Relaxed structures from a DFT study of one Ar atom in amorphous AlN

They can include metastable forms, forms that only their symmetry keeps from distorting, and reference structures, such as a clean host or a free molecule. Many lattices were held, and may come from another functional. Learned potentials proposed many of the starting structures, and made any amorphous part.

A cell of the film with one added Ar (54 Al, 1 Ar and 54 N atoms), relaxed in r2SCAN+rVV10:
109
Lattice="10.9752 -0.1282 -0.0879 -0.1298 10.3361 -0.1407 -0.0897 -0.1391 10.4446" pbc="T T T"
Al 9.14 2.483 0.022
Al 2.874 6.707 0.044
N 10.492 3.809 0.114
N 6.004 5.424 0.169
N 5.5 2.512 0.278
N 10.857 8.06 0.334
Al 7.066 6.838 0.496
Al 0.701 2.539 0.591
N 3.775 8.332 0.68
Al 3.73 2.57 0.902
Al 10.783 9.917 0.892
Al 2.564 9.761 1.117
N 6.384 0.223 1.242
N 8.729 6.126 1.194
Al 7.567 9.307 1.195
N 1.811 5.949 1.288
Al 9.682 4.625 1.524
Al 6.711 2.011 1.722
N 3.47 1.003 1.829
N 8.459 2.714 1.791
Al 0.711 7.255 1.768
Al 5.333 4.938 1.86
N 6.654 7.826 2.031
N 9.133 10.032 2.125
Al 4.777 7.912 2.209
N 3.895 3.742 2.296
N 1.157 9.874 2.402
Al 5.038 0.377 2.556
N 0.516 2.341 2.576
Al 2.814 5.269 2.674
N 4.382 6.256 2.838
Al 7.769 6.509 2.756
Al 9.6 1.506 2.85
Al 1.991 1.216 3.027
N 6.822 4.925 3.134
N 9.907 4.608 3.386
N 4.423 9.298 3.421
N 5.916 1.781 3.461
Al 8.221 3.678 3.459
N 0.508 7.332 3.532
Al 8.884 9.195 3.766
Al 4.371 2.778 3.879
Al 0.537 3.754 3.909
Al 0.629 9.088 3.953
N 8.658 7.334 4.09
Al 10.153 6.282 4.233
N 1.935 4.971 4.307
Al 5.439 5.668 4.266
N 8.682 2.166 4.515
N 2.942 1.448 4.663
Al 5.66 8.994 4.706
Al 7.037 1.315 4.925
N 7.386 9.73 4.854
Al 3.285 9.924 4.857
N 10.253 9.652 4.992
N 4.824 4.142 5.102
Al 1.612 6.884 5.125
N 5.814 7.187 5.255
N 1.868 8.851 5.304
Al 7.535 7.61 5.479
N 0.461 3.02 5.618
Al 3.161 4.662 5.708
Ar 7.797 5.039 5.765
N 10.837 6.27 5.98
Al 9.764 2.279 6.124
N 4.559 9.45 6.132
Al 1.992 2.104 6.25
N 3.096 6.429 6.317
Al 8.864 9.696 6.271
Al 0.697 9.635 6.474
N 6.242 1.785 6.629
Al 0.101 4.609 6.595
Al 4.548 7.597 6.592
Al 5.207 3.367 6.771
N 8.205 8.096 7.048
N 3.28 3.243 7.095
N 9.239 0.914 7.307
N 9.592 3.711 7.333
Al 9.83 7.177 7.371
Al 5.284 0.304 7.48
N 1.321 0.879 7.554
N 10.703 8.818 7.843
Al 7.619 1.482 7.989
N 6.14 4.483 8.008
Al 2.344 6.178 7.97
N 1.119 4.806 8.127
Al 8.116 4.409 8.18
N 5.277 7.619 8.369
Al 10.618 0.399 8.512
Al 7.013 8.533 8.475
N 6.74 0.013 8.658
N 9.312 5.929 8.739
Al 2.568 3.801 8.767
Al 10.524 4.485 8.924
Al 5.181 5.81 8.91
N 2.271 7.661 8.944
N 4.114 0.146 9.014
Al 2.39 0.848 9.136
N 7.807 2.851 9.26
N 3.482 5.328 9.255
Al 3.859 8.615 9.258
Al 0.804 8.564 9.377
Al 6.224 3.648 9.745
Al 5.623 0.596 10.053
N 2.257 2.517 10.075
N 7.79 8.124 10.08
Al 9.29 7.027 10.234
N 1.378 10.087 10.167
N 10.247 0.94 10.297

A cell of the film with one added Ar (54 Al, 1 Ar and 54 N atoms), relaxed in r2SCAN+rVV10:
109
Lattice="10.9752 -0.1282 -0.0879 -0.1298 10.3361 -0.1407 -0.0897 -0.1391 10.4446" pbc="T T T"
Al 2.874 6.779 0.035
Al 9.481 7.345 0.013
N 5.566 2.486 0.211
N 10.479 3.92 0.204
N 6.023 5.374 0.154
Al 7.088 6.807 0.538
Al 0.676 2.609 0.604
N 3.764 8.331 0.713
N 10.842 8.28 0.664
Al 3.791 2.537 0.855
Al 10.818 10.068 0.977
N 1.639 5.935 1.119
Al 2.539 9.776 1.115
N 6.398 0.215 1.233
N 8.734 6.137 1.238
Al 7.578 9.317 1.216
N 8.431 2.751 1.518
Al 9.388 4.465 1.635
Al 6.737 2.043 1.707
N 3.517 0.993 1.829
Al 5.377 4.929 1.876
Al 0.679 7.297 1.873
N 6.669 7.822 2.066
N 3.905 3.738 2.224
Al 4.795 7.905 2.248
N 9.089 10.097 2.158
N 1.221 9.952 2.471
Al 5.085 0.34 2.564
N 0.504 2.36 2.578
Al 2.777 5.216 2.597
Al 9.443 1.63 2.674
N 4.343 6.234 2.831
Al 7.801 6.55 2.834
Al 2.029 1.267 3.029
N 6.861 4.953 3.214
N 5.905 1.786 3.425
N 9.889 4.635 3.447
N 4.573 9.265 3.497
N 0.558 7.38 3.631
Al 4.358 2.758 3.81
Al 8.826 9.232 3.818
Al 0.459 3.758 3.921
Al 0.661 9.178 3.987
Al 8.272 4.015 4.246
N 1.894 4.924 4.233
N 8.685 7.339 4.223
Al 5.447 5.617 4.297
Al 10.188 6.281 4.298
N 8.683 2.138 4.378
N 2.953 1.453 4.678
Al 7.05 1.314 4.84
Al 5.881 8.845 4.798
N 7.436 9.845 4.925
Al 3.39 9.885 4.856
N 10.29 9.915 4.99
N 4.739 4.091 5.052
Al 1.638 6.939 5.175
N 1.903 8.893 5.338
N 5.929 7.035 5.37
Al 9.972 1.525 5.601
Al 3.098 4.673 5.628
N 0.301 3.012 5.698
Al 7.719 6.683 5.762
N 8.18 4.788 5.957
N -0.045 6.379 6.141
N 4.638 9.362 6.148
Al 1.944 2.117 6.229
N 3.082 6.4 6.327
Al 8.841 9.511 6.348
Al 0.812 9.702 6.535
N 6.316 1.885 6.596
Al 4.601 7.507 6.621
Al 4.938 3.254 6.696
Al 0.015 4.595 6.709
N 3.124 3.277 7.031
N 8.267 7.875 7.095
N 9.292 0.887 7.226
Al 7.37 3.785 7.243
Al 5.302 0.234 7.484
Al 10.055 7.262 7.455
N 1.375 0.94 7.565
N 10.706 8.967 7.783
Al 7.681 1.301 7.92
N 5.747 4.3 7.973
Al 2.256 6.16 7.968
N 1.014 4.682 8.237
N 5.273 7.536 8.418
Al 10.673 0.44 8.494
Al 7.034 8.417 8.48
N 6.763 -0.088 8.612
Al 2.536 3.739 8.75
Ar 8.154 5.538 8.737
N 7.866 2.847 8.884
N 2.251 7.688 8.929
N 4.14 0.139 9.009
Al 5.07 5.723 8.951
N 10.479 6.61 9.103
Al 2.391 0.813 9.171
N 3.358 5.311 9.298
Al 3.847 8.608 9.251
Al 0.641 8.41 9.447
Al 6.288 3.605 9.654
Al 0.291 5.236 9.876
Al 5.668 0.564 10.043
N 2.267 2.494 10.095
N 7.805 8.109 10.115
N 1.351 10.035 10.149
N 10.276 1.041 10.234
Al 9.092 2.483 10.223

A cell of the film with one added Ar (54 Al, 1 Ar and 54 N atoms), relaxed in r2SCAN+rVV10:
109
Lattice="10.9752 -0.1282 -0.0879 -0.1298 10.3361 -0.1407 -0.0897 -0.1391 10.4446" pbc="T T T"
Al 9.352 7.121 -0.149
Al 3.036 6.988 0.028
N 10.335 3.728 0.126
N 5.537 2.53 0.171
N 5.962 5.408 0.179
N -0.104 8.135 0.418
Al 0.599 2.412 0.537
Al 7.018 6.843 0.519
N 4.068 8.595 0.496
Al 3.761 2.608 0.866
Al 10.711 9.908 0.862
Al 2.673 9.807 1.036
N 6.399 0.262 1.205
N 8.642 6.056 1.192
Al 7.536 9.308 1.167
Ar 1.359 4.723 1.336
N 8.388 2.667 1.554
Al 9.286 4.391 1.625
Al 6.678 2.05 1.716
N 2.513 6.911 1.729
N 3.481 1.043 1.842
Al 0.96 7.76 1.925
Al 5.462 4.912 1.952
N 6.661 7.852 2.06
N 9.12 10.008 2.088
Al 4.683 7.869 2.19
N 3.936 3.811 2.255
N 1.185 9.752 2.353
Al 5.068 0.319 2.536
N 0.439 2.23 2.568
Al 9.434 1.564 2.689
Al 3.034 5.469 2.825
Al 7.775 6.535 2.798
Al 1.964 1.16 2.994
N 4.667 6.232 3.003
N 6.997 4.875 3.3
N 5.845 1.779 3.41
N 9.94 4.595 3.415
N 4.485 9.245 3.449
N 0.476 7.418 3.605
Al 8.782 9.177 3.74
Al 4.317 2.761 3.824
Al 0.52 3.732 3.898
Al 0.595 9.179 4.025
Al 10.174 6.291 4.226
N 8.664 7.33 4.169
Al 8.374 3.993 4.327
N 1.939 4.957 4.286
N 8.66 2.109 4.389
Al 5.601 5.541 4.394
N 2.867 1.423 4.662
Al 5.828 8.788 4.71
Al 6.976 1.329 4.82
N 7.361 9.841 4.784
Al 3.362 9.871 4.856
N 10.225 9.914 4.99
N 4.763 4.075 5.093
Al 1.603 6.948 5.163
N 1.862 8.907 5.339
N 5.979 7.007 5.413
Al 9.97 1.533 5.595
N 0.294 3.029 5.675
Al 3.131 4.681 5.701
Al 7.763 6.757 5.715
N 8.504 4.86 6.053
N -0.055 6.488 6.101
N 4.632 9.323 6.111
Al 1.938 2.135 6.249
Al 8.619 9.611 6.216
Al 10.775 4.555 6.436
N 3.068 6.424 6.351
N 6.167 1.779 6.547
Al 0.736 9.645 6.543
Al 4.618 7.488 6.598
Al 5.126 3.342 6.75
N 8.194 8 7.021
N 3.18 3.288 7.093
N 9.193 0.904 7.185
Al 5.295 0.277 7.392
Al 9.86 7.22 7.388
N 1.255 0.918 7.55
Al 7.576 1.509 7.819
Al 7.903 4.612 7.795
N 10.708 8.831 7.862
N 5.971 4.526 7.969
Al 2.204 6.213 7.97
N 0.893 4.752 8.129
Al 10.522 0.382 8.427
N 5.278 7.571 8.37
Al 7.012 8.485 8.453
N 6.764 0.006 8.586
N 9.275 5.898 8.682
Al 2.458 3.803 8.755
N 4.108 0.233 8.893
N 7.917 3.002 8.902
N 2.289 7.759 8.901
Al 5.049 5.788 8.957
Al 2.364 0.875 9.104
Al 3.931 8.714 9.102
Al 10.506 4.676 9.207
N 3.292 5.373 9.314
Al 0.803 8.605 9.401
Al 6.294 3.681 9.66
Al 5.632 0.592 10.003
N 2.212 2.51 10.066
N 7.783 8.093 10.069
N 10.157 0.883 10.189
N 1.363 10.137 10.194
Al 8.957 2.308 10.264

A cell of the film with one added Ar (54 Al, 1 Ar and 54 N atoms), relaxed in r2SCAN+rVV10:
109
Lattice="10.9752 -0.1282 -0.0879 -0.1298 10.3361 -0.1407 -0.0897 -0.1391 10.4446" pbc="T T T"
Al 9.105 2.43 -0.041
Al 2.948 6.725 0.089
N 10.432 3.811 0.167
N 6.044 5.435 0.181
N 5.537 2.577 0.286
Al 9.39 7.501 0.333
Al 7.042 6.875 0.532
N 0.032 8.226 0.532
Al 0.693 2.579 0.675
N 3.829 8.352 0.749
Al 3.767 2.599 0.931
Al -0.094 10.132 1.062
Al 2.62 9.781 1.2
N 6.409 0.304 1.279
N 1.919 5.92 1.317
N 8.715 6.128 1.252
Al 7.55 9.395 1.28
Al 9.413 4.44 1.635
N 8.473 2.699 1.684
Al 6.726 2.126 1.79
Al 0.824 7.183 1.823
N 3.517 1.032 1.886
Al 5.387 4.941 1.906
N 6.688 7.875 2.073
N 9.174 10.035 2.207
N 3.93 3.758 2.321
Al 4.812 7.921 2.299
N 1.197 9.927 2.497
Al 5.096 0.401 2.614
N 0.533 2.361 2.608
Al 2.895 5.275 2.723
Al 7.738 6.528 2.827
Al 9.503 1.635 2.875
N 4.457 6.256 2.916
Al 2.028 1.256 3.084
N 6.865 4.917 3.152
N 9.926 4.608 3.435
N 5.912 1.834 3.484
N 4.546 9.31 3.5
N 0.547 7.349 3.553
Al 8.829 9.115 3.826
Al 4.37 2.787 3.893
Al 0.555 3.789 3.91
Al 0.64 9.091 4.01
Al 10.175 6.268 4.212
N 8.639 7.285 4.19
Al 8.234 4.089 4.258
N 1.959 5.001 4.328
Al 5.544 5.603 4.363
N 8.703 2.24 4.572
N 2.982 1.461 4.713
Al 5.834 8.92 4.795
N 7.394 9.916 4.779
Al 7.035 1.405 4.905
Al 3.395 9.925 4.88
N 4.789 4.116 5.119
Al 1.68 6.896 5.121
N 10.217 9.34 5.218
N 5.873 7.14 5.338
N 1.926 8.907 5.325
N 0.492 3.052 5.627
Al 3.17 4.696 5.732
Al 7.619 6.786 5.742
N 7.865 4.984 5.828
N -0.037 6.443 6.039
Al 9.817 2.267 6.13
N 4.635 9.424 6.18
Al 8.584 9.75 6.204
Al 2.027 2.156 6.268
N 3.108 6.452 6.367
Al 0.861 9.74 6.55
Al 0.104 4.672 6.592
Al 4.604 7.578 6.633
Al 10.057 7.782 6.644
N 6.266 1.814 6.657
Al 5.149 3.356 6.772
N 8.219 8.066 7.007
N 3.263 3.281 7.129
N 9.24 0.885 7.281
N 9.661 3.685 7.385
Al 7.814 4.085 7.421
Al 5.297 0.304 7.515
N 1.352 0.979 7.608
Al 7.626 1.414 8.003
N 6.027 4.442 8.01
Al 2.344 6.207 8.017
N -0.127 9.005 7.975
N 1.104 4.825 8.166
N 5.334 7.609 8.434
Al 10.615 0.391 8.494
Al 7.064 8.518 8.483
N 6.756 -0.022 8.681
Ar 9.314 6.103 8.749
Al 2.606 3.829 8.807
Al 10.653 3.987 8.892
Al 5.186 5.793 8.936
N 2.335 7.69 9.002
N 4.142 0.183 9.057
N 7.831 2.836 9.121
Al 2.412 0.89 9.209
N 3.486 5.352 9.284
Al 3.921 8.641 9.319
Al 0.878 8.596 9.434
Al 6.317 3.673 9.717
Al 5.662 0.658 10.088
N 2.25 2.561 10.128
N 7.826 8.181 10.149
N 10.283 0.935 10.277
N 1.439 10.114 10.251

A cell of the film (54 Al and 54 N atoms), relaxed in r2SCAN+rVV10:
108
Lattice="10.9752 -0.1282 -0.0879 -0.1298 10.3361 -0.1407 -0.0897 -0.1391 10.4446" pbc="T T T"
Al 9.133 2.493 -0.01
Al 2.87 6.699 0.048
N 10.485 3.815 0.093
N 5.996 5.42 0.179
N 5.527 2.521 0.254
N 10.858 8.051 0.34
Al 7.065 6.833 0.513
Al 0.699 2.546 0.583
N 3.78 8.319 0.696
Al 3.748 2.566 0.893
Al 10.79 9.912 0.896
Al 2.57 9.755 1.128
N 6.398 0.227 1.242
N 8.725 6.114 1.205
Al 7.573 9.304 1.209
N 1.826 5.941 1.302
Al 9.639 4.579 1.53
Al 6.719 2.022 1.724
N 3.488 0.997 1.831
N 8.465 2.746 1.777
Al 0.701 7.227 1.771
Al 5.345 4.932 1.888
N 6.668 7.818 2.056
N 9.138 10.017 2.134
Al 4.787 7.898 2.229
N 3.908 3.736 2.29
N 1.161 9.879 2.407
Al 5.056 0.365 2.562
N 0.519 2.342 2.565
Al 2.832 5.266 2.687
Al 9.592 1.504 2.828
Al 7.782 6.498 2.781
N 4.41 6.244 2.878
Al 1.997 1.216 3.025
N 6.855 4.923 3.206
N 9.918 4.603 3.398
N 4.464 9.285 3.443
N 5.914 1.786 3.452
Al 8.238 3.693 3.527
N 0.501 7.333 3.532
Al 8.872 9.179 3.785
Al 4.364 2.763 3.876
Al 0.546 3.747 3.905
Al 0.626 9.091 3.953
N 8.656 7.298 4.136
N 1.936 4.969 4.309
Al 5.474 5.635 4.312
Al 10.165 6.269 4.255
N 8.674 2.134 4.475
N 2.949 1.442 4.662
Al 5.707 8.958 4.735
Al 7.024 1.313 4.911
N 7.391 9.758 4.854
Al 3.309 9.913 4.86
N 10.248 9.637 5
N 4.809 4.121 5.097
Al 1.622 6.902 5.129
N 5.843 7.133 5.32
N 1.875 8.86 5.3
N 0.456 3.017 5.62
Al 7.567 7.464 5.555
Al 3.155 4.658 5.711
Al 9.721 2.313 6.057
N -0.099 6.444 6.077
N 4.577 9.423 6.142
Al 1.988 2.102 6.249
N 3.092 6.424 6.33
Al 8.832 9.719 6.254
Al 0.066 4.636 6.55
Al 0.694 9.635 6.472
N 6.229 1.784 6.622
Al 4.547 7.582 6.622
Al 5.206 3.371 6.756
N 3.271 3.245 7.095
N 9.424 3.858 7.068
N 8.211 8.11 7.069
N 9.25 0.953 7.284
Al 9.846 7.2 7.374
Al 5.291 0.297 7.481
N 1.328 0.877 7.557
N 10.709 8.831 7.855
Al 7.621 1.511 7.964
N 6.123 4.533 7.965
Al 8.052 4.491 8.04
Al 2.306 6.165 7.969
N 1.068 4.774 8.114
N 5.274 7.624 8.396
Al 10.615 0.405 8.496
Al 7.013 8.541 8.493
N 6.76 0.029 8.655
N 9.294 5.954 8.728
Al 2.545 3.789 8.761
Al 10.475 4.529 8.923
Al 5.156 5.816 8.92
N 4.123 0.14 9.02
N 2.264 7.651 8.953
Al 2.394 0.84 9.14
N 7.847 2.914 9.192
N 3.457 5.317 9.248
Al 3.854 8.613 9.274
Al 0.805 8.566 9.386
Al 6.258 3.667 9.724
Al 5.637 0.598 10.051
N 2.261 2.51 10.078
N 7.784 8.12 10.097
Al 9.284 7.025 10.244
N 1.385 10.084 10.178
N 10.243 0.943 10.288

A cell of the film (54 Al and 54 N atoms), relaxed in r2SCAN+rVV10:
108
Lattice="10.9752 -0.1282 -0.0879 -0.1298 10.3361 -0.1407 -0.0897 -0.1391 10.4446" pbc="T T T"
Al 2.854 6.71 0.048
N 5.599 2.513 0.179
N 6.007 5.388 0.202
N 10.503 3.849 0.261
N 10.841 8.036 0.343
Al 0.712 2.562 0.639
Al 7.054 6.813 0.557
N 3.775 8.302 0.705
Al 3.81 2.549 0.867
Al 10.788 9.927 0.906
Al 2.581 9.75 1.141
N 6.395 0.216 1.231
N 8.716 6.095 1.234
Al 7.57 9.302 1.202
N 1.791 5.926 1.273
N 8.444 2.708 1.564
Al 6.738 2.035 1.719
Al 9.386 4.433 1.676
N 3.515 0.989 1.837
Al 0.642 7.184 1.789
Al 5.408 4.913 1.938
N 6.679 7.824 2.083
N 9.129 10.032 2.119
N 3.947 3.724 2.265
Al 4.794 7.89 2.252
N 1.167 9.902 2.399
Al 5.086 0.339 2.575
N 0.509 2.341 2.605
Al 9.473 1.596 2.706
Al 2.838 5.231 2.659
Al 7.812 6.54 2.837
N 4.412 6.226 2.888
Al 2.009 1.226 3.026
N 6.924 4.947 3.309
N 5.902 1.786 3.426
N 9.922 4.635 3.476
N 4.545 9.257 3.491
N 0.522 7.379 3.556
Al 8.821 9.216 3.794
Al 4.369 2.752 3.864
Al 0.51 3.758 3.928
Al 0.64 9.151 3.952
N 8.687 7.355 4.207
N 1.935 4.929 4.287
Al 5.475 5.627 4.337
Al 10.194 6.311 4.293
N 8.685 2.137 4.413
Al 8.341 4.028 4.356
N 2.933 1.438 4.682
Al 5.852 8.846 4.789
Al 7.014 1.341 4.864
Al 3.377 9.881 4.875
N 7.4 9.861 4.85
N 10.261 9.899 5.004
N 4.794 4.102 5.092
Al 1.657 6.926 5.138
N 1.879 8.886 5.307
N 5.948 7.041 5.395
Al 9.994 1.54 5.622
N 0.322 3.023 5.706
Al 3.148 4.656 5.686
Al 7.737 6.75 5.734
N 8.51 4.894 6.076
N 0 6.483 6.119
N 4.631 9.351 6.155
Al 1.982 2.126 6.268
N 3.106 6.411 6.324
Al 8.671 9.6 6.284
Al 10.829 4.543 6.494
Al 0.745 9.64 6.516
N 6.199 1.789 6.596
Al 4.611 7.517 6.638
Al 5.185 3.378 6.761
N 3.236 3.27 7.09
N 8.192 7.974 7.058
N 9.247 0.908 7.225
Al 9.891 7.212 7.393
Al 5.308 0.271 7.46
N 1.329 0.892 7.564
Al 7.999 4.619 7.841
Al 7.631 1.52 7.863
Al 2.263 6.151 7.938
N 10.714 8.843 7.858
N 6.061 4.539 7.991
N 0.965 4.713 8.136
N 5.261 7.59 8.436
Al 10.603 0.413 8.471
Al 7.005 8.489 8.48
N 6.805 0.017 8.613
N 9.403 5.897 8.724
Al 2.522 3.762 8.76
N 8.011 3.022 8.944
N 2.237 7.636 8.942
N 4.137 0.129 9.01
Al 5.109 5.783 8.974
Al 2.401 0.834 9.16
N 3.388 5.308 9.244
Al 3.845 8.602 9.271
Al 10.757 4.825 9.378
Al 0.798 8.57 9.402
Al 6.365 3.674 9.679
Al 5.676 0.58 10.027
N 2.273 2.502 10.098
N 7.765 8.084 10.096
N 10.286 0.975 10.239
N 1.402 10.066 10.189
Al 9.103 2.406 10.299
Al 9.253 7.009 10.266

A cell of the film with one added Ar (54 Al, 1 Ar and 54 N atoms), relaxed in r2SCAN+rVV10:
109
Lattice="10.7429 0.1716 0.0752 0.1705 10.4716 0.0191 0.0749 0.0191 10.5014" pbc="T T T"
N 8.53 3.522 0.146
Al 6.926 4.604 0.126
Ar 10.137 8.113 0.447
Al 7.008 7.583 0.482
Al 3.684 3.324 0.627
N 5.292 6.776 0.651
N 2.321 7.85 0.754
N 7.972 6.013 0.921
Al 4.148 8.22 0.974
Al 2.313 6.037 1.099
N 0.356 5.539 1.227
Al 8.709 0.191 1.3
N 5.553 3.804 1.256
N 7.648 9.069 1.51
N 2.145 0.09 1.688
N 10.595 2.639 1.713
N 5.165 0.712 1.877
Al 8.8 3.034 2.05
Al 0.784 3.975 2.027
N 2.465 3.133 2.058
Al 5.17 5.559 2.1
Al 1.323 8.98 2.054
N 7.795 1.535 2.164
Al 1.363 1.604 2.346
Al 6.042 2.261 2.252
N 10.211 10.008 2.524
Al 6.199 9.585 2.606
N 3.423 5.758 2.694
N 4.479 8.722 2.717
Al 8.105 5.839 2.796
Al 3.868 10.496 2.81
Al 0.235 6.329 3.037
Al 8.779 8.884 3.146
N 8.614 4.151 3.539
N 6.379 5.82 3.522
N 9.233 7.112 3.504
N 1.508 7.757 3.503
Al 2.749 4.27 3.589
Al 3.454 7.334 3.739
N 0.776 4.621 3.822
Al 7.564 1.172 4.019
N 0.878 1.509 4.141
N 6.209 2.446 4.122
Al 10.264 0.394 4.215
N 7.279 9.773 4.17
Al 6.795 4.169 4.385
N 3.815 0.499 4.619
Al 10.225 3.248 4.595
N 9.069 1.692 4.913
N 3.4 3.203 4.921
Al 2.392 1.626 5.141
Al 4.827 2.058 5.203
N 10.067 9.229 5.167
Al 6.004 6.539 5.26
Al 9.16 7.412 5.338
N 4.55 7.7 5.303
Al 0.961 8.109 5.263
Al 0.911 5.194 5.653
N 2.642 5.842 5.675
Al 4.074 9.475 5.737
N 5.825 4.793 5.995
Al 6.905 9.202 5.96
Al 3.766 4.482 6.199
N 10.681 6.867 6.172
N 7.493 7.365 6.235
N 2.302 8.895 6.323
N 10.708 3.835 6.392
Al 8.976 1.666 6.731
Al 3.257 7.224 6.702
Al 9.666 9.767 6.824
N 2.4 1.423 7.017
N 7.952 10.488 7.018
N 5.309 2.271 7.109
N 5.384 9.711 7.072
N 10.511 0.741 7.391
Al 1.255 2.84 7.438
Al 1.739 10.335 7.358
Al 6.41 3.811 7.485
Al 6.148 0.748 7.622
N 2.869 3.909 7.739
N 8.189 2.959 7.821
Al 9.667 4.181 7.955
Al 10.442 7.109 8.042
Al 3.696 2.281 8.11
Al 7.466 6.569 8.15
N 9.7 8.842 8.402
N 3.947 7.305 8.456
N 9.174 5.846 8.639
Al 5.176 8.682 8.66
N 1.254 6.54 8.752
Al 7.971 9.57 8.821
N 6.286 5.086 8.901
Al 1.935 4.867 9.01
N 0.415 3.456 9.051
N 6.942 8.083 9.136
Al 10.659 10.321 9.1
N 1.725 9.792 9.173
N 6.744 0.719 9.422
Al 2.277 7.919 9.364
Al 8.048 2.042 9.514
Al 4.681 5.945 9.564
N 3.768 1.795 9.95
N 9.478 0.919 10.158
N 4.502 9.551 10.169
Al 2.766 0.138 10.331
N 3.236 4.968 10.334
Al 10.346 2.609 10.423
Al 5.242 0.637 10.519
Al 9.601 5.473 10.527

A cell of the film with one added Ar (54 Al, 1 Ar and 54 N atoms), relaxed in r2SCAN+rVV10:
109
Lattice="10.7429 0.1716 0.0752 0.1705 10.4716 0.0191 0.0749 0.0191 10.5014" pbc="T T T"
Al 5.03 0.647 0.095
N 8.476 3.47 0.121
Al 10.531 6.755 0.2
Al 6.929 7.579 0.308
Al 3.666 3.27 0.713
N 5.36 6.709 0.659
N 2.543 7.685 0.703
Al 7.815 0.352 0.835
N 8.436 6.44 0.813
N 10.541 8.539 0.88
Al 4.269 8.185 0.981
Al 2.536 5.938 1.216
N 5.331 3.702 1.443
N 0.666 5.642 1.404
N 7.484 9.084 1.367
N 10.552 2.634 1.711
N 2.198 10.468 1.736
Al 9.006 8.115 1.819
Al 1.458 8.681 1.811
N 5.11 0.664 1.932
Al 8.721 3.021 1.976
N 2.402 3.089 2.105
Al 0.75 3.971 2.06
Al 5.248 5.436 2.084
N 7.671 1.556 2.177
Al 1.305 1.578 2.397
Al 5.911 2.267 2.353
N 4.479 8.687 2.732
N 3.528 5.722 2.808
Al 8.224 5.812 2.773
Al 6.182 9.565 2.76
Al 3.804 10.438 2.843
Ar 10.006 10.383 2.782
Al 0.387 6.346 3.145
N 9.345 7.167 3.375
N 8.643 4.144 3.485
N 6.489 5.859 3.459
N 1.561 7.814 3.527
Al 2.779 4.201 3.6
Al 3.489 7.348 3.752
N 0.79 4.611 3.871
Al 7.538 1.188 4.054
N 0.869 1.583 4.216
N 6.204 2.49 4.196
N 7.037 9.957 4.322
Al 6.806 4.201 4.368
N 3.753 0.511 4.639
Al 10.165 3.334 4.606
N 8.973 1.826 5.006
N 3.411 3.21 4.996
Al 10.425 0.679 5.152
Al 2.397 1.653 5.209
Al 6.032 6.611 5.169
Al 9.161 7.696 5.154
Al 4.838 2.046 5.255
N 4.548 7.746 5.319
Al 0.992 8.164 5.307
N 10.136 9.336 5.338
Al 0.882 5.219 5.672
N 2.592 5.88 5.767
Al 4.029 9.531 5.792
N 5.834 4.876 5.976
Al 6.843 9.293 5.993
N 10.626 6.917 6.112
N 7.491 7.492 6.108
Al 3.728 4.519 6.242
N 10.704 3.881 6.401
N 2.293 8.912 6.438
Al 3.306 7.257 6.683
Al 8.805 1.66 6.799
N 10.509 0.826 7.092
N 2.377 1.393 7.096
Al 9.691 9.75 7.053
N 5.322 9.759 7.14
N 5.303 2.298 7.205
N 7.93 10.496 7.185
Al 1.217 2.821 7.433
Al 6.397 3.879 7.474
Al 1.622 10.341 7.51
Al 6.091 0.752 7.755
N 8.125 2.997 7.835
N 2.824 3.928 7.773
Al 9.665 4.162 7.932
Al 7.354 6.652 7.87
Al 10.3 7.039 7.96
Al 3.647 2.298 8.165
N 8.97 5.805 8.423
N 3.884 7.234 8.471
N 9.674 8.755 8.573
Al 5.084 8.675 8.656
N 6.37 5.204 8.837
Al 7.967 9.557 8.869
N 0.395 3.391 9.031
N 6.866 8.101 9.015
Al 1.863 4.764 9.112
N 0.955 6.481 9.061
N 1.645 9.701 9.269
Al 2.29 7.833 9.385
Al 7.987 2.147 9.491
N 6.732 0.729 9.649
Al 4.743 5.848 9.6
Al 10.605 9.745 9.901
N 3.669 1.76 9.991
Al 7.992 5.119 9.971
N 9.357 0.835 10.131
N 4.48 9.542 10.184
N 3.255 4.898 10.346
Al 2.697 0.096 10.367
Al 10.283 2.595 10.414
